Relaxed structures from a DFT study of one CH4 molecule in organosilicate glass (SiCOH) with one methyl group to each Si (modelled as Si22C22O33H66)

They can include metastable forms, forms that only their symmetry keeps from distorting, and reference structures, such as a clean host or a free molecule. Many lattices were held, and may come from another functional. Learned potentials proposed many of the starting structures, and made any amorphous part.

A cell of the film with one added CH4 (23 C, 70 H, 33 O and 22 Si atoms), relaxed in r2SCAN+rVV10:
148
Lattice="11.9226 0.101 -0.072 0.0994 11.7058 -0.0318 -0.0716 -0.0326 11.9666" pbc="T T T"
O 0.678 1.42 0.11
O 4.51 4.83 0.109
O 2.187 3.589 0.272
O 6.209 0.285 0.496
Si 4.625 0.658 0.515
O 4.465 2.261 0.578
Si 10.026 10.584 0.809
Si 3.69 3.661 0.891
O 7.015 4.602 0.955
H 4.606 8.162 1.143
H 2.966 8.826 1.077
O 10.597 0.294 1.249
O 8.451 10.624 1.231
H 3.218 7.08 1.265
Si 11.774 1.389 1.439
H 0.176 5.597 1.371
H 7.995 7.517 1.385
H 11.943 9.184 1.418
H 10.454 8.235 1.481
C 3.594 8.066 1.556
O 11.089 2.834 1.713
C 10.883 9.217 1.698
Si 7.285 11.626 1.741
H 8.476 2.011 1.803
O 4.068 11.712 1.817
O 9.31 4.676 2.199
Si 7.78 5.207 2.251
C 7.71 7.045 2.327
C 0.089 5.351 2.435
C 7.87 1.453 2.521
Si 10.767 4.126 2.632
H 6.693 7.369 2.565
C 3.674 4.02 2.695
H 1.077 5.042 2.786
H 10.821 9.375 2.781
O 6.33 10.851 2.83
H 1.433 11.49 2.756
C 0.932 0.795 2.917
H 7.067 2.117 2.858
H 3.318 5.036 2.893
H 11.726 6.363 2.899
H 1.786 1.473 3.012
H 4.701 3.969 3.075
H 8.367 7.43 3.116
Si 4.768 11.194 3.208
H 3.055 3.322 3.266
H 8.505 1.222 3.385
Si 3.613 8.322 3.384
O 7.049 4.558 3.565
H 1.176 8.465 3.747
O 3.983 9.886 3.718
H 0.366 0.831 3.854
O 4.807 7.402 4.03
H 5.037 1.718 4.206
O 10.768 3.628 4.186
H 1.807 6.902 4.302
C 2.016 7.975 4.252
C 4.58 0.783 4.543
H 3.54 0.995 4.815
H 11.401 7.658 5.116
Si 7.224 4.838 5.162
H 2.056 8.352 5.281
H 5.105 0.46 5.448
O 8.802 4.779 5.519
O 6.755 6.358 5.478
Si 5.407 7.257 5.536
H 9.667 7.468 5.478
H 6.418 9.481 5.544
Si 10.177 3.929 5.669
H 5.215 3.606 5.859
C 10.655 7.651 5.916
H 9.266 1.665 6
H 6.661 2.588 5.991
C 6.274 3.602 6.138
H 0.232 11.464 6.137
C 5.832 8.898 6.264
H 1.985 11.328 6.301
O 4.27 6.454 6.387
H 10.65 8.642 6.383
O 11.212 4.886 6.486
H 4.931 9.472 6.508
C 9.873 2.362 6.587
C 1.071 11.642 6.818
H 10.799 1.851 6.861
H 1.04 1.014 7.033
H 6.346 3.842 7.204
Si 11.014 6.353 7.174
H 6.435 8.775 7.169
H 9.33 2.583 7.512
H 3.708 1.172 7.561
H 2.282 4.444 7.722
H 3.9 3.728 7.83
H 8.373 10.672 7.796
Si 3.962 6.197 7.962
O 1.07 9.101 8.019
O 0.462 6.543 8.077
H 4.769 11.509 8.108
C 3.255 4.521 8.219
O 9.771 6.25 8.232
C 4.211 0.752 8.437
Si 0.879 10.671 8.374
O 2.936 7.335 8.491
H 5.018 1.437 8.72
O 5.362 6.408 8.763
Si 1.38 7.691 8.769
C 8.476 10.986 8.841
H 8.39 0.372 8.904
O 11.324 10.977 8.953
O 7.671 7.55 9.237
O 10.063 8.66 9.185
H 3.1 4.328 9.286
H 5.27 9.533 9.277
Si 9.259 7.255 9.403
H 7.59 10.64 9.384
H 11.454 3.163 9.464
H 5.53 3.762 9.546
O 2.02 11.088 9.46
Si 10.001 10.249 9.561
H 7.274 4.003 9.722
Si 3.031 0.518 9.833
H 0.519 4.494 9.841
Si 6.177 7.317 9.839
H 8.964 2.479 9.902
O 2.284 1.931 10.137
C 5.364 8.926 10.182
C 0.034 3.636 10.32
C 6.358 3.739 10.26
H 6.463 2.72 10.641
C 1.149 7.813 10.593
H 4.356 8.774 10.58
H 10.089 1.469 10.841
C 9.151 2.023 10.875
H 11.19 4.111 10.931
H 0.135 8.104 10.876
H 5.931 9.506 10.919
H 1.836 8.574 10.979
H 8.331 1.345 11.121
C 9.623 6.523 11.052
H 1.395 6.865 11.087
O 3.826 0.037 11.172
Si 1.264 2.608 11.212
H 9.131 5.551 11.175
H 10.698 6.373 11.179
O 6.294 6.455 11.217
O 10.046 10.35 11.176
H 9.214 2.805 11.635
Si 6.009 4.909 11.639
H 9.271 7.175 11.854

A cell of the film with one added CH4 (23 C, 70 H, 33 O and 22 Si atoms), relaxed in r2SCAN+rVV10:
148
Lattice="11.9226 0.101 -0.072 0.0994 11.7058 -0.0318 -0.0716 -0.0326 11.9666" pbc="T T T"
H 8.96 7.231 -0.063
O 4.571 4.939 0.172
O 2.238 3.698 0.294
O 0.879 1.408 0.414
O 4.538 2.395 0.626
H 4.707 9.346 0.608
Si 4.731 0.801 0.712
H 5.34 7.707 0.668
O 6.313 0.443 0.796
Si 3.732 3.776 0.943
O 7.087 4.927 0.996
O 10.599 0.324 1.22
Si 10.025 10.55 1.207
C 5.219 8.62 1.253
H 2.653 6.861 1.513
H 6.213 9.014 1.477
Si 11.809 1.333 1.62
H 2.002 8.495 1.578
O 8.454 10.69 1.626
H 8.415 7.657 1.796
O 11.165 2.792 1.905
H 0.346 5.557 1.899
H 8.549 2.121 2.034
Si 7.233 0.066 2.106
O 4.009 0.258 2.059
C 2.511 7.726 2.171
H 11.976 9.443 2.185
O 9.355 4.613 2.252
Si 7.887 5.294 2.349
H 10.556 8.4 2.266
C 10.899 9.433 2.377
C 8.048 7.101 2.661
Si 4.154 8.353 2.732
C 7.998 1.574 2.805
C 3.678 4.063 2.757
Si 10.739 4.029 2.853
C 0.093 5.25 2.92
H 7.086 7.526 2.948
H 1.456 11.399 2.906
H 3.28 5.046 3.021
H 1.852 7.43 2.989
C 0.812 0.616 3.159
H 7.234 2.248 3.202
H 4.699 4.01 3.15
O 6.317 11.095 3.17
H 3.072 3.298 3.255
H 1.013 4.917 3.409
H 11.654 6.234 3.386
H 10.74 9.731 3.418
Si 4.694 11.247 3.379
H 1.551 1.362 3.471
H 8.743 7.273 3.491
O 4.003 9.793 3.518
H 8.702 1.343 3.613
O 7.068 4.596 3.582
O 4.805 7.314 3.819
H 0.143 0.431 4.007
H 1.489 9.385 4.26
O 10.534 3.441 4.365
H 4.462 1.613 4.703
C 4.217 0.563 4.887
H 3.154 0.503 5.14
H 10.992 7.685 5.095
Si 7.133 4.856 5.19
C 1.553 9.087 5.305
H 6.285 9.494 5.338
Si 5.281 7.261 5.373
H 1.713 8.008 5.377
O 6.634 6.368 5.477
O 8.682 4.808 5.664
H 4.795 0.232 5.754
H 6.488 2.576 5.847
H 5.079 3.652 5.788
Si 10.025 3.91 5.837
H 9.363 7.435 5.771
H 0.64 9.351 5.832
H 2.4 9.595 5.768
C 10.409 7.646 6.019
C 6.134 3.588 6.071
C 5.69 8.922 6.059
O 4.113 6.482 6.209
H 4.794 9.501 6.302
H 9.005 1.746 6.405
O 11.137 4.893 6.508
H 10.453 8.634 6.49
H 11.883 11.756 6.738
H 1.724 11.685 6.812
C 9.679 2.452 6.903
H 6.296 8.802 6.963
H 10.59 1.916 7.173
H 6.207 3.742 7.153
Si 11.008 6.365 7.201
C 0.739 0.119 7.472
H 2.227 4.448 7.639
H 0.727 1.162 7.811
H 3.685 1.188 7.775
H 9.196 2.783 7.829
H 3.847 3.745 7.809
Si 3.917 6.217 7.805
O 0.551 6.596 7.886
C 3.195 4.558 8.139
H 4.767 11.499 8.224
O 9.954 6.249 8.437
O 2.974 7.395 8.405
O 1.009 9.142 8.355
O 5.377 6.372 8.516
H 8.642 11.426 8.49
C 4.239 0.738 8.604
Si 1.415 7.634 8.788
H 5.068 1.409 8.855
H 5.455 9.508 8.918
Si 0.883 10.666 8.874
O 7.703 7.46 9.062
H 3.033 4.43 9.216
O 9.988 8.726 9.349
Si 9.258 7.268 9.49
Si 6.182 7.281 9.6
C 8.651 11.274 9.575
H 5.732 3.589 9.682
O 11.453 10.903 9.692
H 0.272 4.151 9.812
C 5.421 8.935 9.849
O 2.179 10.986 9.805
H 11.258 2.757 9.894
H 7.452 3.918 9.946
H 7.684 10.855 9.869
Si 3.142 0.489 10.061
H 8.647 0.552 10.082
Si 10.047 10.184 10.079
H 4.374 8.865 10.155
O 2.33 1.877 10.319
C 11.846 3.496 10.451
C 6.509 3.674 10.45
C 1.221 7.394 10.605
H 5.96 9.5 10.616
H 6.621 2.702 10.94
H 1.353 6.348 10.903
O 6.248 6.462 11.002
H 0.253 7.745 10.975
H 1.998 7.978 11.112
H 11.176 3.983 11.168
C 9.443 6.588 11.189
H 9.063 5.564 11.254
O 4.019 0.081 11.372
Si 1.317 2.569 11.392
H 10.493 6.574 11.495
Si 6.061 4.993 11.661
O 10.017 9.892 11.68

A cell of the film with one added CH4 (23 C, 70 H, 33 O and 22 Si atoms), relaxed in r2SCAN+rVV10:
148
Lattice="11.9226 0.101 -0.072 0.0994 11.7058 -0.0318 -0.0716 -0.0326 11.9666" pbc="T T T"
O 2.213 3.67 0.168
O 4.428 2.224 0.393
O 5.967 0.087 0.531
Si 4.424 0.613 0.524
O 0.767 1.467 0.607
H 4.216 9.159 0.562
Si 3.745 3.669 0.726
H 4.798 7.498 0.709
O 7.07 4.903 0.944
H 8.237 2.127 1.196
C 4.782 8.473 1.206
H 5.812 8.84 1.248
O 10.491 0.235 1.257
Si 9.833 10.501 1.259
H 8.241 7.66 1.621
O 8.254 10.72 1.601
Si 11.645 1.269 1.746
Si 6.982 0.111 1.832
H 0.489 5.178 1.776
O 3.752 0.18 1.937
H 1.698 8.669 1.998
C 7.666 1.79 2.067
O 10.901 2.661 2.099
H 6.857 2.506 2.235
O 9.38 4.759 2.223
H 2.042 6.959 2.239
H 10.486 8.328 2.22
Si 7.859 5.321 2.291
C 3.766 3.999 2.535
C 7.891 7.144 2.521
C 10.604 9.378 2.501
H 11.673 9.578 2.595
C 2.177 7.952 2.674
H 3.453 5.022 2.766
C 0.19 5.062 2.824
H 6.894 7.522 2.755
H 8.335 1.835 2.932
H 4.779 3.876 2.933
Si 10.666 4.042 2.902
Si 3.959 8.388 2.855
H 1.323 11.343 3.022
H 3.093 3.309 3.056
H 11.872 6.156 3.142
O 6.161 11.386 3.085
C 0.621 0.52 3.289
H 8.558 7.414 3.346
Si 4.536 11.365 3.304
H 1.054 4.688 3.381
O 7.105 4.579 3.53
H 10.148 9.52 3.487
H 1.654 7.98 3.635
O 4.041 9.856 3.588
H 1.303 1.292 3.661
O 4.712 7.318 3.84
H 11.85 0.368 4.027
H 4.012 1.797 4.405
O 10.407 3.655 4.464
C 3.943 0.754 4.72
H 2.914 0.552 5.023
H 11.4 7.596 5.066
Si 7.007 4.602 5.152
H 7.381 8.411 5.248
H 6.791 2.143 5.298
Si 5.266 7.22 5.37
H 6.057 9.57 5.377
H 4.588 0.615 5.591
H 5.252 2.961 5.569
O 6.044 5.815 5.574
H 1.018 6.731 5.574
C 6.422 8.608 5.741
C 6.324 3.012 5.772
O 8.486 4.867 5.779
H 2.823 9.614 5.785
Si 9.87 4.027 5.953
C 0.17 7.305 5.966
H 0.553 8.267 6.313
H 9.111 1.706 6.418
O 3.976 7.124 6.364
H 0.665 10.419 6.422
H 4.315 10.046 6.629
O 10.935 4.973 6.723
C 3.228 10.019 6.712
H 6.63 8.679 6.812
H 6.459 2.925 6.856
H 10.917 10.704 6.916
H 2.856 11.027 6.877
C 9.637 2.5 6.957
H 3.875 4.032 7.05
H 2.2 4.616 6.971
H 0.023 0.259 7.102
C 11.959 10.98 7.113
Si 11.255 6.476 7.246
H 10.606 2.108 7.28
H 2.952 9.379 7.547
C 3.122 4.641 7.561
O 9.887 7.217 7.707
H 3.584 1.416 7.774
Si 3.745 6.359 7.785
H 9.063 2.735 7.861
H 4.689 0.17 8.39
H 2.909 4.172 8.529
O 0.3 6.22 8.631
O 5.147 6.325 8.604
O 2.709 7.272 8.639
C 4.04 1.001 8.678
O 7.518 7.391 8.78
H 5.4 9.498 8.862
Si 0.488 10.39 8.908
Si 9.092 7.676 9.049
H 8.388 0.536 9.138
H 4.667 1.785 9.12
O 0.591 8.778 9.052
O 9.302 9.283 9.223
H 6.185 3.783 9.399
Si 1.258 7.33 9.354
O 1.9 11.02 9.387
Si 6.09 7.263 9.54
C 5.386 8.942 9.806
O 11.231 11.015 9.826
Si 2.776 0.499 9.918
H 11.811 4.287 9.99
H 7.799 3.839 10.13
C 8.459 0.17 10.168
H 4.35 8.912 10.154
Si 9.747 10.475 10.231
O 1.875 1.808 10.262
H 10.85 2.828 10.299
C 6.733 3.699 10.344
H 9.489 5.669 10.4
H 5.972 9.508 10.539
H 7.556 11.589 10.468
C 9.613 6.746 10.553
H 6.597 2.688 10.74
H 8.796 1.004 10.795
C 11.54 3.55 10.753
H 10.653 6.924 10.828
O 6.304 6.473 10.951
C 1.46 7.031 11.156
O 3.632 11.651 11.229
H 1.667 5.975 11.365
H 8.983 7.04 11.399
Si 1.093 2.567 11.467
Si 6.138 4.968 11.542
H 2.32 7.61 11.515
H 11.004 4.066 11.557
H 0.59 7.338 11.744
O 9.838 9.832 11.732
O 4.552 4.749 11.891

A cell of the film (22 C, 66 H, 33 O and 22 Si atoms), relaxed in r2SCAN+rVV10:
143
Lattice="11.9226 0.101 -0.072 0.0994 11.7058 -0.0318 -0.0716 -0.0326 11.9666" pbc="T T T"
O 2.211 3.75 0.136
O 4.377 2.237 0.443
O 5.989 0.153 0.592
Si 4.434 0.636 0.629
Si 3.723 3.703 0.741
H 4.313 9.16 0.706
O 0.764 1.643 0.797
H 4.763 7.457 0.796
Si 9.811 10.698 0.864
H 11.822 9.381 1.148
O 10.43 0.429 1.151
O 6.844 5.079 1.244
C 4.824 8.412 1.325
H 0.346 5.101 1.371
H 10.405 8.356 1.373
H 5.88 8.694 1.384
H 8.183 2.183 1.493
O 8.312 10.734 1.513
C 10.821 9.342 1.593
H 8.328 7.692 1.822
Si 7.006 0.056 1.887
Si 11.605 1.306 1.854
O 3.822 0.217 2.075
O 9.283 4.657 2.102
H 2.163 6.86 2.225
C 7.624 1.728 2.316
H 1.664 8.544 2.32
C 0.109 5.162 2.437
O 10.906 2.625 2.483
Si 7.86 5.366 2.466
H 6.79 2.394 2.561
C 3.748 4.018 2.554
H 11.784 6.305 2.594
H 10.927 9.435 2.678
H 3.421 5.028 2.815
C 8.085 7.17 2.753
C 2.252 7.77 2.823
H 1.19 11.111 2.842
H 4.77 3.904 2.934
Si 10.64 4.177 2.859
H 1.017 4.911 2.994
Si 4.002 8.322 2.973
H 3.101 3.3 3.074
H 7.168 7.614 3.149
O 6.21 11.161 3.092
H 8.293 1.704 3.183
C 0.54 0.268 3.26
Si 4.6 11.279 3.395
H 8.889 7.363 3.472
O 3.982 9.812 3.666
H 1.266 0.922 3.754
O 7.244 4.625 3.778
H 1.798 7.587 3.801
H 11.854 11.726 3.916
O 4.837 7.334 3.98
O 10.449 4.301 4.466
H 4.207 1.684 4.659
C 4.125 0.619 4.888
H 11.336 7.134 5.071
H 3.104 0.417 5.228
Si 7.032 4.772 5.385
H 6.404 9.467 5.384
Si 5.288 7.296 5.546
H 4.812 3.706 5.599
H 4.801 0.397 5.719
H 9.383 1.569 5.694
H 6.133 2.52 5.671
O 6.548 6.285 5.697
H 0.979 6.411 5.686
H 11.103 1.794 6.034
C 5.822 3.524 5.978
Si 9.954 3.949 5.973
C 0.104 6.994 5.993
O 8.437 4.495 6.147
C 5.806 8.959 6.149
H 0.44 8.013 6.21
C 10.098 2.142 6.294
H 11.954 10.511 6.31
O 4.015 6.691 6.376
H 4.94 9.591 6.374
H 1.773 10.193 6.658
H 0.928 0.084 6.891
O 10.885 4.752 7.036
H 6.427 8.863 7.043
C 0.875 10.715 7.01
H 5.787 3.539 7.072
H 9.927 1.906 7.348
H 2.07 4.469 7.427
Si 11.211 6.31 7.377
H 3.324 1.156 7.829
H 3.692 3.841 7.765
O 9.848 7.1 7.761
Si 3.667 6.294 7.915
C 2.959 4.598 8.052
H 8.106 0.476 8.231
H 4.499 11.566 8.352
O 2.615 7.411 8.477
C 3.856 0.757 8.698
O 0.278 6.192 8.754
O 5.036 6.372 8.785
O 7.469 7.322 8.815
Si 0.547 10.359 8.79
O 9.118 9.37 8.885
H 4.593 1.507 9.008
Si 9.025 7.746 9
H 5.468 9.546 9.029
H 2.663 4.393 9.088
O 0.423 8.764 9.077
O 11.07 11.154 9.172
C 8.27 0.37 9.308
Si 1.234 7.379 9.343
Si 9.566 10.73 9.649
H 8.614 1.335 9.697
H 6.54 3.71 9.678
Si 6.078 7.267 9.651
O 1.774 10.897 9.704
H 7.305 0.149 9.779
H 11.776 4.274 10.005
C 5.448 8.969 9.959
Si 2.697 0.397 10.082
H 10.884 2.765 10.273
H 4.418 8.964 10.326
O 1.839 1.738 10.398
H 8.021 3.862 10.638
C 9.632 7.159 10.643
C 6.938 3.704 10.7
H 9.732 6.068 10.663
H 6.062 9.499 10.696
C 11.511 3.524 10.757
H 10.599 7.599 10.895
H 6.76 2.712 11.13
O 6.347 6.485 11.054
C 1.613 7.13 11.124
O 9.593 10.419 11.242
H 2.225 6.233 11.273
H 8.916 7.445 11.421
O 3.623 11.617 11.375
Si 1.075 2.611 11.536
H 10.909 4.01 11.533
H 2.182 7.989 11.5
Si 6.147 5.018 11.72
H 0.714 7.027 11.739
O 4.539 4.758 11.886

A cell of the film (22 C, 66 H, 33 O and 22 Si atoms), relaxed in r2SCAN+rVV10:
143
Lattice="12.3945 -0.1529 0.0934 -0.1521 12.0076 0.1371 0.0972 0.1353 11.3159" pbc="T T T"
H 4.592 3.792 0.127
H 5.021 2.081 0.251
H 11.346 10.897 0.331
C 5.395 11.112 0.329
H 11.787 2.747 0.369
H 5.059 10.07 0.384
H 1.107 0.718 0.473
H 6.255 3.332 0.487
Si 0.044 5.257 0.511
Si 7.237 11.227 0.491
H 7.626 1.64 0.683
C 5.21 3.072 0.673
C 5.738 6.688 0.736
H 4.693 6.374 0.85
H 2.513 1.628 1.032
H 9.781 7.201 0.989
H 9.181 3.439 1.076
C 9.165 8.1 1.089
C 0.825 8.757 1.13
H 1.305 9.741 1.134
H 4.905 11.673 1.134
H 2.431 11.866 1.088
C 1.937 0.71 1.186
O 1.486 5.016 1.232
H 8.452 5.049 1.156
H 6.369 5.95 1.241
H 5.848 7.637 1.275
H 12.175 8.742 1.518
H 9.766 8.861 1.597
C 8.853 4.228 1.761
O 11.37 5.503 1.767
H 8.326 7.874 1.755
H 1.31 8.141 1.895
O 7.649 10.827 2.02
H 3.987 8.86 2.341
H 8.044 3.837 2.382
Si 4.772 3.162 2.458
O 3.297 3.81 2.635
Si 2.146 4.93 2.703
H 9.15 1.53 2.786
Si 10.269 4.833 2.767
Si 1.295 0.644 2.911
O 2.781 6.364 3.083
O 4.718 1.686 3.152
O 0.489 2.017 3.212
O 0.132 11.401 3.224
O 5.847 4.075 3.272
O 9.972 10.613 3.258
C 4.013 8.885 3.435
Si 8.444 11.187 3.381
C 8.601 0.992 3.565
H 7.581 1.392 3.604
O 10.951 3.596 3.579
H 11.61 8.084 3.592
H 4.99 9.281 3.734
O 1.051 4.522 3.819
O 9.829 5.975 3.832
H 3.24 9.585 3.771
O 2.515 0.452 3.978
Si 0.003 3.296 4.083
Si 3.729 7.199 4.112
Si 11.347 10.493 4.134
O 5.142 6.406 4.296
C 11.813 8.738 4.444
Si 3.879 1.181 4.471
H 9.097 1.226 4.514
Si 5.945 5.034 4.577
H 0.484 8.815 4.596
O 7.676 10.416 4.597
O 7.492 5.345 4.844
O 8.311 7.867 4.806
Si 8.779 6.326 5.018
H 5.106 11.194 5.042
O 3.446 2.492 5.342
H 11.248 8.343 5.294
C 4.927 0.058 5.474
O 2.997 7.273 5.56
O 11.089 11.277 5.555
Si 7.968 9.213 5.653
H 5.828 0.585 5.81
O 5.341 4.264 5.873
C 12.266 2.739 5.961
H 11.516 1.954 6.1
H 0.151 6.25 6.099
H 0.83 2.519 6.242
H 5.648 8.606 6.2
Si 3.946 3.607 6.415
O 2.815 4.768 6.465
O 9.281 9.602 6.535
H 4.234 11.717 6.495
H 11.981 3.612 6.555
C 9.492 6.075 6.696
H 8.798 0.617 6.825
H 9.829 5.041 6.83
Si 2.482 6.328 6.789
C 6.528 8.948 6.755
H 10.338 6.739 6.886
Si 10.308 10.808 6.909
C 0.675 6.548 7.013
H 0.429 7.597 7.217
H 3.788 9.648 7.223
H 6.262 9.857 7.303
C 9.526 0.201 7.53
H 8.741 6.284 7.467
H 6.771 8.187 7.503
H 0.294 5.952 7.849
H 10.18 1.013 7.863
H 2.159 9.697 7.916
O 11.417 10.214 7.94
C 4.157 2.802 8.061
O 3.323 6.749 8.118
H 3.441 1.978 8.157
H 5.164 2.392 8.19
H 6.451 5.657 8.226
C 3.224 9.615 8.157
H 8.82 11.838 8.538
H 3.5 10.487 8.76
H 3.968 3.501 8.879
Si 3.564 8.053 9.072
C 6.327 5.462 9.297
H 5.409 4.882 9.411
Si 11.376 9.769 9.505
H 7.165 4.839 9.628
O 5.089 8.016 9.612
O 0.285 8.988 9.652
O 10.022 8.912 9.759
O 7.685 7.781 10.061
H 0.405 3.594 10.182
H 7.866 1.383 10.28
Si 6.24 7.043 10.252
H -0.051 11.999 10.259
O 2.579 7.921 10.364
H 10.577 11.915 10.38
H 11.094 3.887 10.451
C 11.439 11.271 10.578
Si 8.73 8.817 10.744
H 5.149 11.65 10.685
O 0.291 6.639 10.804
Si 1.025 8.096 10.794
O 8.048 10.298 10.795
C 12.028 3.726 11
C 8.132 1.051 11.289
H 9.223 1.081 11.38

A cell of the film with one added CH4 (23 C, 70 H, 33 O and 22 Si atoms), relaxed in r2SCAN+rVV10:
148
Lattice="12.3945 -0.1529 0.0934 -0.1521 12.0076 0.1371 0.0972 0.1353 11.3159" pbc="T T T"
H 4.345 3.705 0.09
H 4.916 2.037 0.247
H 11.97 2.777 0.207
H 6.06 3.384 0.363
Si 0.133 5.303 0.44
H 11.13 10.905 0.415
C 5.335 11.075 0.431
H 1.153 0.568 0.494
H 5.014 10.031 0.518
Si 7.179 11.228 0.515
C 5.05 3.056 0.622
H 7.497 1.648 0.69
C 5.646 6.769 0.751
H 9.186 3.519 0.918
H 4.597 6.466 0.857
H 2.553 1.514 1.007
H 9.752 7.24 1.007
H 8.432 5.114 1.071
C 9.112 8.122 1.112
C 1.975 0.607 1.215
O 1.538 5.072 1.238
H 6.267 6.012 1.242
C 0.715 8.79 1.196
H 4.872 11.647 1.244
H 2.474 11.752 1.176
H 5.769 7.705 1.309
H 1.106 9.81 1.259
C 8.855 4.277 1.638
O 11.394 5.508 1.646
H 12.05 8.668 1.564
H 9.689 8.891 1.634
H 8.273 7.865 1.767
H 1.235 8.181 1.944
O 7.668 10.846 2.026
H 8.062 3.848 2.254
Si 4.735 3.183 2.432
H 3.832 8.959 2.534
Si 10.285 4.848 2.642
O 3.302 3.879 2.723
Si 2.132 4.981 2.735
H 9.133 1.54 2.799
Si 1.311 0.646 2.932
O 0.523 2.047 3.141
O 4.69 1.722 3.154
O 5.89 4.076 3.153
O 2.721 6.42 3.164
O 9.978 10.619 3.292
O 0.13 11.427 3.296
O 10.938 3.582 3.435
Si 8.448 11.194 3.397
C 8.595 1 3.584
H 7.572 1.392 3.627
C 3.951 8.91 3.622
O 9.894 5.993 3.726
H 11.599 8.097 3.705
O 1.003 4.551 3.81
H 4.951 9.289 3.862
O 2.508 0.496 4.032
Si 12.361 3.147 4.099
H 3.211 9.583 4.069
O 5.175 6.405 4.182
Si 3.739 7.174 4.189
Si 11.34 10.518 4.192
Si 3.9 1.193 4.492
H 9.095 1.24 4.528
Si 5.999 5.043 4.452
C 11.823 8.772 4.534
O 7.673 10.407 4.599
O 7.546 5.372 4.685
H 0.503 8.865 4.651
O 8.398 7.88 4.767
Si 8.842 6.325 4.917
H 5.166 11.211 4.887
C 4.982 0.019 5.394
O 3.519 2.471 5.434
H 11.291 8.395 5.413
Si 7.984 9.191 5.637
O 11.049 11.317 5.599
O 3.139 7.099 5.694
H 5.882 0.53 5.754
O 5.433 4.276 5.759
C 12.189 2.727 5.874
H 11.564 1.836 5.991
H 0.301 6.042 6.07
H 0.782 2.659 6.198
H 5.671 8.501 6.152
H 11.752 3.549 6.449
H 4.314 11.593 6.392
Si 4.166 3.543 6.478
C 9.528 5.999 6.592
O 9.261 9.611 6.557
H 9.794 4.942 6.709
C 6.539 8.857 6.714
H 8.686 0.619 6.799
O 3.029 4.656 6.788
H 10.418 6.6 6.799
Si 2.576 6.213 6.944
Si 10.244 10.851 6.941
C 0.748 6.344 7.022
H 3.694 9.543 7.08
H 0.452 7.381 7.225
H 6.245 9.748 7.278
H 8.787 6.243 7.362
C 9.42 0.236 7.518
H 2.392 1.058 7.478
H 6.802 8.092 7.452
H 10.056 1.07 7.832
H 4.9 1.604 7.795
H 0.334 5.723 7.823
H 2.127 9.765 7.882
H 0.944 0.15 7.958
C 4.739 2.667 8.001
O 11.342 10.302 8.005
C 3.203 9.648 8.052
H 6.3 5.731 8.248
C 1.691 0.872 8.292
O 3.264 6.793 8.296
H 5.678 3.087 8.369
H 3.568 10.564 8.528
H 8.717 11.885 8.533
H 1.2 1.808 8.567
H 3.999 2.737 8.804
Si 3.54 8.181 9.11
H 2.228 0.473 9.156
C 6.132 5.547 9.316
H 5.158 5.06 9.411
O 5.075 8.174 9.628
Si 11.298 9.832 9.563
H 6.904 4.852 9.665
O 0.237 9.093 9.703
O 9.97 8.925 9.781
H 0.619 3.709 10.077
O 7.647 7.775 10.084
H 7.678 1.388 10.284
H 11.286 3.929 10.291
Si 6.16 7.128 10.272
O 2.589 8.189 10.434
H 10.404 11.929 10.44
H 12.169 11.919 10.508
C 11.276 11.309 10.669
O 0.405 6.705 10.764
Si 1.016 8.217 10.832
Si 8.677 8.829 10.764
O 7.977 10.304 10.803
H 5.043 11.591 10.795
C 12.203 3.784 10.871
C 8.001 1.071 11.282
H 9.093 1.146 11.328
